Relaxed structures from a DFT study of gaseous SiMe2(NEt2); name: (diethylamido)dimethylsilicon

They can include metastable forms and fragments. An ion may have rearranged or come apart. Learned potentials proposed many of the starting structures.

The neutral form of SiMe2(NEt2) (6 C, 16 H, 1 N and 1 Si atoms, doublet), relaxed in ωB97X-D3(BJ):
24
pbc="F F F"
Si -0.292 -0.986 -1.083
C 1.282 -2.006 -1.273
H 1.505 -2.607 -0.379
H 2.143 -1.343 -1.467
H 1.182 -2.7 -2.123
C -0.551 0.066 -2.622
H 0.275 0.788 -2.747
H -1.5 0.624 -2.598
H -0.572 -0.585 -3.511
C 1.76 0.069 1.914
C 0.371 -0.456 1.554
N -0.115 0.067 0.281
C -0.784 1.36 0.361
C -2.258 1.27 0.761
H 2.494 -0.238 1.153
H 1.768 1.169 1.964
H 2.089 -0.317 2.893
H -0.345 -0.213 2.36
H 0.396 -1.557 1.506
H -0.698 1.869 -0.612
H -0.239 1.995 1.081
H -2.377 0.76 1.73
H -2.708 2.273 0.847
H -2.826 0.698 0.01

The cation of SiMe2(NEt2) (6 C, 16 H, 1 N and 1 Si atoms, charge +1, singlet), relaxed in ωB97X-D3(BJ):
24
pbc="F F F"
Si 0.564 -0.585 -1.073
C 1.742 -1.968 -0.845
H 2.249 -1.936 0.129
H 2.497 -1.945 -1.647
H 1.206 -2.929 -0.927
C 0.137 0.029 -2.745
H 0.758 0.908 -2.993
H -0.919 0.327 -2.818
H 0.345 -0.749 -3.495
C 1.234 0.53 2.298
C 0.156 -0.314 1.631
N -0.125 0.125 0.242
C -1.076 1.259 0.123
C -2.528 0.807 0.182
H 2.197 0.431 1.772
H 0.963 1.596 2.318
H 1.379 0.202 3.339
H -0.791 -0.264 2.189
H 0.447 -1.374 1.615
H -0.873 1.793 -0.817
H -0.845 1.966 0.934
H -2.75 0.267 1.115
H -3.196 1.679 0.134
H -2.771 0.143 -0.663

The anion of SiMe2(NEt2) (6 C, 16 H, 1 N and 1 Si atoms, charge -1, singlet), relaxed in ωB97X-D3(BJ):
24
pbc="F F F"
Si -1.159 -0.126 1.267
C -0.157 1.079 2.423
H -0.406 2.134 2.211
H 0.943 0.964 2.342
H -0.43 0.883 3.477
C -0.248 -1.762 1.828
H -0.539 -2.006 2.868
H 0.858 -1.693 1.803
H -0.548 -2.619 1.197
C -1.193 -1.26 -2.16
C -1.122 0.147 -1.545
N -0.357 0.223 -0.324
C 1.073 0.27 -0.508
C 1.608 1.682 -0.796
H -1.686 -1.944 -1.451
H -0.186 -1.659 -2.37
H -1.764 -1.263 -3.108
H -2.151 0.479 -1.322
H -0.723 0.852 -2.307
H 1.568 -0.109 0.401
H 1.405 -0.408 -1.326
H 1.369 2.348 0.048
H 1.142 2.106 -1.701
H 2.704 1.681 -0.946
